Relaxed point defects in ScBr2H (P63/mmc)

Each is one defect in a periodic cell, named by the atoms that it adds and removes. Nearby atoms may have rearranged, and its site needn't be the most stable one. Unless it was free, the lattice is the bulk crystal's, which may come from another functional.

One Sc vacancy (Br36H18Sc17, net moment 1 μB), relaxed in r2SCAN:
71
Lattice="-10.8099 0 0 5.4049 -9.3616 0 0 0 14.3905" pbc="T T T"
Br 3.464 -8.4 1.701
Br -0.095 -8.324 1.707
Br -1.8 -5.166 1.692
Br 1.813 -5.195 1.716
Br -7.183 -2.079 1.694
Br -3.687 -2.142 1.709
Br -5.462 -5.255 1.826
Br -0.009 -1.991 1.763
Br -3.737 -8.348 2.005
H -6.819 -6.122 3.132
Sc 1.733 -7.334 3.466
H -0.006 -6.216 3.522
Sc 0.005 -4.138 3.525
H -8.966 -3.113 3.537
H -1.826 -3.108 3.546
Sc -8.847 -1.11 3.517
Sc -1.996 -1.072 3.487
H -3.71 -0.021 3.538
Sc -1.83 -7.182 3.552
Sc -3.615 -4.222 3.626
Sc -7.136 -4.101 3.587
H -5.422 -3.067 3.592
Sc -5.435 -1.035 3.579
H -7.203 -0.007 3.625
H -3.413 -6.131 3.658
Br 3.645 -8.312 5.198
H -4.943 -7.907 5.299
Br 1.866 -5.239 5.301
Br 0.012 -1.922 5.258
Br -0.021 -8.284 5.4
Br -5.413 -5.117 5.438
Br -3.617 -2.047 5.414
Br -1.694 -5.113 5.45
Br -7.215 -2.055 5.455
Br -3.566 -8.299 5.656
Br -5.42 -7.287 8.949
Br 1.79 -7.288 8.946
Br -7.219 -4.167 8.95
Br -3.616 -4.168 8.949
Br -0.011 -4.165 8.947
Br -5.418 -1.046 8.947
Br -1.813 -1.046 8.946
Br -1.812 -7.286 8.951
Br -9.021 -1.049 8.952
Sc -3.618 -8.327 10.792
Sc -0.011 -8.326 10.787
Sc 3.589 -8.328 10.787
H -3.616 -6.248 10.786
H -0.014 -6.246 10.785
H 3.591 -6.247 10.786
Sc -5.418 -5.207 10.787
Sc -1.815 -5.205 10.788
Sc 1.79 -5.208 10.785
H -5.418 -3.127 10.787
H -1.814 -3.128 10.787
H 1.789 -3.126 10.789
Sc -7.219 -2.088 10.789
Sc -3.615 -2.088 10.785
Sc -0.014 -2.087 10.789
H -7.22 -0.006 10.787
H -3.617 -0.007 10.784
H -0.012 -0.007 10.786
Br -5.419 -7.288 12.625
Br -1.816 -7.287 12.625
Br 1.788 -7.287 12.62
Br -7.219 -4.168 12.625
Br -3.617 -4.168 12.625
Br -0.013 -4.167 12.625
Br -9.021 -1.045 12.627
Br -5.416 -1.046 12.623
Br -1.816 -1.047 12.621
